Relaxed point defects in Ru7AlTi6 (R-3)

Each is one defect in a periodic cell, named by the atoms that it adds and removes. Nearby atoms may have rearranged, and its site needn't be the most stable one. Unless it was free, the lattice is the bulk crystal's, which may come from another functional.

One Ti vacancy (Al4Ru28Ti23), relaxed in r2SCAN:
55
Lattice="5.7122 -3.2979 -7.0594 0 6.5959 -7.0594 5.7122 3.2979 7.0594" pbc="T T T"
Ru 5.717 3.283 -11.46
Ru 6.537 0.916 -9.696
Ru 3.255 3.764 -9.704
Ru 7.356 5.19 -9.71
Al 5.711 3.319 -8.835
Ru 4.076 1.4 -7.931
Ru 8.175 2.814 -7.933
Ru 4.895 5.665 -7.945
Ti 6.529 0.975 -7.091
Ti 3.303 3.747 -7.099
Ti 7.314 5.176 -7.099
Ru 4.89 -0.916 -6.192
Ru 5.711 3.291 -6.177
Ru 9.774 4.708 -6.179
Ru 2.462 6.126 -6.182
Ti 7.247 -1.428 -5.292
Ti 0.805 4.304 -5.328
Ti 4.897 5.62 -5.289
Ti 9.06 7.103 -5.283
Ti 4.131 1.378 -5.209
Ti 8.122 2.835 -5.25
Ru 6.555 0.942 -4.43
Ru 3.248 3.778 -4.421
Ru 7.358 5.201 -4.425
Ti 9.001 0.449 -3.566
Ti 1.603 1.86 -3.565
Ti 6.535 7.583 -3.577
Al 5.717 3.309 -3.531
Ti 9.827 4.743 -3.485
Ti 2.408 6.148 -3.494
Ru 4.057 1.422 -2.642
Ru 8.177 2.826 -2.639
Ru 4.892 5.678 -2.649
Ti 6.475 0.93 -1.856
Ti 2.482 -0.474 -1.775
Ti 3.31 3.731 -1.809
Ti 7.328 5.191 -1.814
Ti 10.606 2.313 -1.704
Ti 4.091 8.036 -1.736
Ru 8.95 0.48 -0.879
Ru 1.646 1.886 -0.878
Ru 5.72 3.294 -0.884
Ru 6.534 7.53 -0.886
Ti 4.105 1.428 0.037
Ti 8.117 2.838 0.033
Ti 4.904 5.622 0.034
Al 5.714 9.889 -0.005
Ru 6.538 0.925 0.872
Ru 3.255 3.765 0.877
Ru 7.365 5.202 0.876
Al 5.723 3.301 1.767
Ru 4.067 1.401 2.639
Ru 8.166 2.831 2.641
Ru 4.892 5.675 2.651
Ru 5.709 3.299 4.417

One Ru vacancy (Al4Ru27Ti24), relaxed in r2SCAN:
55
Lattice="5.7122 -3.2979 -7.0594 0 6.5959 -7.0594 5.7122 3.2979 7.0594" pbc="T T T"
Al 5.712 3.298 -14.091
Ru 6.532 0.914 -9.712
Ru 3.238 3.78 -9.712
Ru 7.367 5.2 -9.712
Al 5.712 3.298 -8.852
Ru 4.069 1.416 -7.952
Ru 8.163 2.815 -7.952
Ru 4.904 5.662 -7.952
Ti 6.527 0.976 -7.085
Ti 3.294 3.754 -7.085
Ti 7.316 5.164 -7.085
Ru 4.893 -0.914 -6.172
Ru 5.712 3.298 -6.179
Ru 9.769 4.694 -6.172
Ru 2.474 6.114 -6.172
Ti 7.274 -1.485 -5.314
Ti 4.11 1.437 -5.252
Ti 8.125 2.841 -5.252
Ti 0.789 4.336 -5.314
Ti 4.901 5.616 -5.252
Ti 9.073 7.042 -5.314
Ru 6.535 0.919 -4.413
Ru 3.241 3.774 -4.413
Ru 7.36 5.2 -4.413
Ti 9.011 0.457 -3.573
Ti 1.602 1.861 -3.573
Ti 6.523 7.575 -3.573
Ti 4.923 -1.039 -3.51
Al 5.712 3.298 -3.53
Ti 9.862 4.783 -3.51
Ti 2.351 6.149 -3.51
Ru 4.073 1.386 -2.648
Ru 8.187 2.834 -2.648
Ru 4.876 5.673 -2.648
Ti 6.529 0.979 -1.804
Ti 3.295 3.75 -1.804
Ti 7.312 5.165 -1.804
Ti 2.418 -0.456 -1.739
Ti 10.61 2.322 -1.739
Ti 4.108 8.027 -1.739
Ru 8.973 0.482 -0.873
Ru 1.643 1.882 -0.873
Ru 5.712 3.298 -0.882
Ru 6.52 7.53 -0.873
Ti 4.112 1.43 0.039
Ti 8.13 2.846 0.039
Ti 4.895 5.617 0.039
Ru 6.548 0.923 0.884
Ru 3.237 3.762 0.884
Ru 7.351 5.21 0.884
Al 5.712 3.298 1.765
Ru 4.064 1.396 2.648
Ru 8.184 2.822 2.648
Ru 4.889 5.676 2.648
Ru 5.712 3.298 4.414

One Al vacancy (Al3Ru28Ti24), relaxed in r2SCAN:
55
Lattice="5.7122 -3.2979 -7.0594 0 6.5959 -7.0594 5.7122 3.2979 7.0594" pbc="T T T"
Ru 5.712 3.298 -11.462
Ru 6.529 0.921 -9.712
Ru 3.245 3.779 -9.712
Ru 7.362 5.194 -9.712
Al 5.712 3.298 -8.83
Ru 4.067 1.402 -7.944
Ru 8.177 2.821 -7.944
Ru 4.893 5.671 -7.944
Ti 6.526 0.97 -7.098
Ti 3.289 3.757 -7.098
Ti 7.321 5.167 -7.098
Ru 4.889 -0.915 -6.174
Ru 5.712 3.298 -6.181
Ru 9.772 4.691 -6.174
Ru 2.476 6.117 -6.174
Ti 7.285 -1.463 -5.356
Ti 0.803 4.316 -5.356
Ti 9.048 7.041 -5.356
Ti 4.119 1.415 -5.263
Ti 8.139 2.86 -5.263
Ti 4.878 5.618 -5.263
Ru 6.539 0.923 -4.414
Ru 3.242 3.769 -4.414
Ru 7.356 5.202 -4.414
Ti 9.011 0.45 -3.567
Ti 1.597 1.865 -3.567
Ti 6.529 7.579 -3.567
Ti 4.896 -0.983 -3.493
Al 5.712 3.298 -3.53
Ti 9.828 4.731 -3.493
Ti 2.413 6.145 -3.493
Ru 4.069 1.394 -2.646
Ru 8.183 2.827 -2.646
Ru 4.885 5.673 -2.646
Ti 6.546 0.977 -1.797
Ti 3.286 3.736 -1.797
Ti 7.305 5.18 -1.797
Ti 2.376 -0.445 -1.703
Ti 10.622 2.28 -1.703
Ti 4.139 8.059 -1.703
Ru 8.949 0.479 -0.886
Ru 1.652 1.904 -0.886
Ru 5.712 3.298 -0.879
Ru 6.535 7.511 -0.886
Ti 4.103 1.429 0.039
Ti 8.135 2.839 0.039
Ti 4.898 5.626 0.039
Ru 6.531 0.925 0.885
Ru 3.248 3.775 0.885
Ru 7.358 5.194 0.885
Al 5.712 3.298 1.77
Ru 4.062 1.402 2.653
Ru 8.179 2.817 2.653
Ru 4.895 5.675 2.653
Ru 5.712 3.298 4.402
